Relaxed crystal structures

Li2Tl2SiO4 (I-42m), relaxed in r2SCAN:
{"group": "I-42m", "cell": {"a": 5.023, "c": 11.417}, "sites": [["Si", "2a", 0, 0, 0], ["Li", "4c", 0, 0.5, 0], ["Tl", "4e", 0, 0, 0.2946], ["O", "8i", 0.1949, 0.1949, 0.0764]]}

Li2Tl2SiO4 (C2), relaxed in r2SCAN:
{"group": "C2", "cell": {"a": 11.327, "b": 4.973, "c": 5.032, "beta": 99.7}, "sites": [["Li", "2a", 0, 0, 0], ["Li", "2b", 0, 0.4957, 0.5], ["Tl", "4c", 0.214, 0.9379, 0.7217], ["Si", "2a", 0, 0.4997, 0], ["O", "4c", 0.0786, 0.3029, 0.8347], ["O", "4c", 0.0789, 0.6959, 0.2228]]}

Li2Tl2SiO4 (P21), relaxed in r2SCAN:
{"group": "P2_1", "cell": {"a": 5.477, "b": 6.253, "c": 8.322, "beta": 96.16}, "sites": [["Si", "2a", 0.1615, 0, 0.913], ["O", "2a", 0.1838, 0.0036, 0.1122], ["O", "2a", 0.8644, -0.0145, 0.8514], ["O", "2a", 0.2915, 0.2232, 0.8663], ["O", "2a", 0.2856, 0.7898, 0.8368], ["Li", "2a", 0.1811, 0.5071, 0.9063], ["Li", "2a", 0.6251, 0.7651, 0.893], ["Tl", "2a", 0.3862, 0.7522, 0.305], ["Tl", "2a", 0.0519, 0.2283, 0.3804]]}

Na2Tl2SiO4 (I-42m), relaxed in r2SCAN:
{"group": "I-42m", "cell": {"a": 5.743, "c": 10.237}, "sites": [["Na", "4c", 0, 0.5, 0], ["Tl", "4e", 0, 0, 0.2987], ["Si", "2a", 0, 0, 0], ["O", "8i", 0.1642, 0.1642, 0.0939]]}

K2SiOTe2 (P21), relaxed in r2SCAN:
{"group": "P2_1", "cell": {"a": 8.726, "b": 5.26, "c": 9.222, "beta": 114.82}, "sites": [["K", "2a", 0.0843, 0.5097, 0.3826], ["K", "2a", 0.5115, 0.5, 0.214], ["Si", "2a", 0.0232, 0.0483, 0.1063], ["O", "2a", 0.0092, 0.3423, 0.038], ["Te", "2a", 0.3099, -0.0001, 0.3258], ["Te", "2a", 0.791, 0.0028, 0.1975]]}

K2SiOTe2 (Cmc21), relaxed in r2SCAN:
{"group": "Cmc2_1", "cell": {"a": 8.336, "b": 17.744, "c": 5.232}, "sites": [["K", "4a", 0, 0.0686, 0], ["K", "4a", 0, 0.2971, 0.4873], ["Si", "4a", 0, 0.4493, 0.9415], ["O", "4a", 0, 0.4798, 0.6436], ["Te", "8b", 0.2497, 0.1245, 0.4988]]}

Cs2SiOTe2 (P21/m), relaxed in r2SCAN:
{"group": "P2_1/m", "cell": {"a": 9.02, "b": 5.424, "c": 10.399, "beta": 112.92}, "sites": [["Cs", "2e", 0.2402, 0.25, 0.4331], ["Cs", "2e", 0.6169, 0.25, 0.1457], ["Si", "2e", 0.946, 0.25, 0.9038], ["O", "2a", 0, 0, 0], ["Te", "2e", 0.0751, 0.25, 0.7314], ["Te", "2e", 0.6453, 0.25, 0.7818]]}

Na2SiOTe2 (P21), relaxed in r2SCAN:
{"group": "P2_1", "cell": {"a": 8.149, "b": 4.977, "c": 8.479, "beta": 112.86}, "sites": [["Na", "2a", 0.0789, 0.535, 0.3763], ["Na", "2a", 0.5034, 0.5, 0.2091], ["Si", "2a", 0.0222, 0.0805, 0.1135], ["O", "2a", 0.0131, 0.4022, 0.0604], ["Te", "2a", 0.3202, 0.0021, 0.3361], ["Te", "2a", 0.7754, 0.0093, 0.2141]]}
